Relaxed point defects in Ta2Mg2Ni2O9 (P-3c1)

Each is one defect in a periodic cell, named by the atoms that it adds and removes. Nearby atoms may have rearranged, and its site needn't be the most stable one. Unless it was free, the lattice is the bulk crystal's, which may come from another functional.

One O vacancy (Mg16Ni16O71Ta16), relaxed in r2SCAN+U:
119
Lattice="5.1192 -8.8667 0 5.1192 8.8667 0 0 -17.7334 14.1252" pbc="T T T"
Mg 5.136 -5.918 0.227
Mg 2.577 -1.489 0.215
Mg 7.678 -1.498 0.218
Mg 5.135 2.955 0.205
O 3.332 2.914 1.143
O 6.089 -7.47 1.231
O 3.331 -5.975 1.197
O 5.991 -4.329 1.194
O 3.521 -3.025 1.187
O 8.642 -3.018 1.203
O 0.788 -1.531 1.212
O 5.878 -1.528 1.192
O 3.416 0.096 1.187
O 8.527 0.109 1.192
O 6.075 1.421 1.19
O 5.992 4.544 1.18
Ta 5.099 -8.886 2.015
Ta 7.701 -4.475 2.023
Ta 2.569 -4.44 2.034
Ta 5.114 0.005 2.029
Ni 5.135 -11.838 2.627
Ni 2.56 -7.382 2.634
Ni 5.13 -2.951 2.63
Ni 7.598 -7.516 2.71
O 4.429 -10.142 3.532
O 4.429 -7.593 3.532
O 1.825 -5.72 3.526
O 6.951 -5.736 3.533
O 4.062 -4.428 3.536
O 9.182 -4.44 3.529
O 1.832 -3.132 3.531
O 6.944 -3.148 3.538
O 4.365 -1.278 3.526
O 6.619 -0.001 3.532
O 4.366 1.277 3.537
Ni 5.135 -5.896 4.437
Ni 7.678 -1.486 4.43
Ni 2.476 -1.349 4.352
Ni 5.131 2.949 4.434
Ta 5.099 -8.849 5.049
Ta 2.582 -4.393 5.042
Ta 7.689 -4.428 5.03
Ta 5.114 -0.007 5.035
O 6.089 -10.265 5.833
O 5.991 -13.406 5.87
O 3.33 -11.76 5.868
O 3.407 -8.978 5.873
O 8.535 -8.965 5.877
O 0.758 -7.341 5.872
O 5.907 -7.338 5.852
O 3.522 -5.851 5.861
O 8.64 -5.843 5.877
O 5.992 -4.546 5.884
O 3.333 -2.917 5.923
O 6.074 -1.423 5.874
Mg 5.136 -11.817 6.837
Mg 2.559 -7.37 6.846
Mg 7.697 -7.379 6.849
Mg 5.135 -2.956 6.859
Mg 5.13 -14.771 7.269
Mg 2.564 -10.347 7.282
Mg 7.701 -10.339 7.252
Mg 5.126 -5.904 7.276
O 6.936 -14.824 8.247
O 4.273 -13.183 8.246
O 6.742 -11.872 8.244
O 4.38 -10.391 8.236
O 1.716 -8.75 8.248
O 6.832 -8.755 8.243
O 4.186 -7.449 8.239
O 6.934 -5.964 8.249
O 4.184 -16.308 8.252
O 1.624 -11.881 8.253
O 9.499 -10.392 8.253
O 4.278 -4.324 8.264
Ta 5.132 -17.728 9.09
Ta 2.574 -13.301 9.091
Ta 7.687 -13.291 9.088
Ta 5.133 -8.865 9.089
Ni 5.133 -20.688 9.695
Ni 2.572 -16.256 9.69
Ni 7.693 -16.253 9.689
Ni 5.13 -11.82 9.686
O 5.878 -19.022 10.594
O 3.643 -17.734 10.595
O 5.878 -16.446 10.596
O 3.315 -14.591 10.593
O 8.434 -14.589 10.595
O 1.084 -13.303 10.598
O 6.203 -13.299 10.591
O 3.315 -12.013 10.594
O 8.434 -12.011 10.596
O 5.875 -10.156 10.594
O 3.643 -8.868 10.595
O 5.875 -7.579 10.595
Ni 5.133 -14.781 11.494
Ni 2.573 -10.349 11.5
Ni 7.691 -10.346 11.499
Ni 5.13 -5.916 11.503
Ta 5.132 -17.74 12.099
Ta 2.568 -13.31 12.101
Ta 7.693 -13.301 12.098
Ta 5.133 -8.871 12.1
O 4.274 -22.285 12.943
O 6.936 -20.644 12.943
O 4.184 -19.16 12.937
O 6.835 -17.851 12.942
O 1.713 -17.847 12.946
O 4.38 -16.209 12.937
O 1.623 -14.73 12.945
O 6.744 -14.721 12.936
O 4.278 -13.411 12.926
O 6.934 -11.772 12.94
O 9.5 -16.211 12.953
O 4.186 -10.286 12.95
Mg 5.13 -20.697 13.92
Mg 2.582 -16.263 13.936
Mg 7.684 -16.255 13.907
Mg 5.127 -11.832 13.913
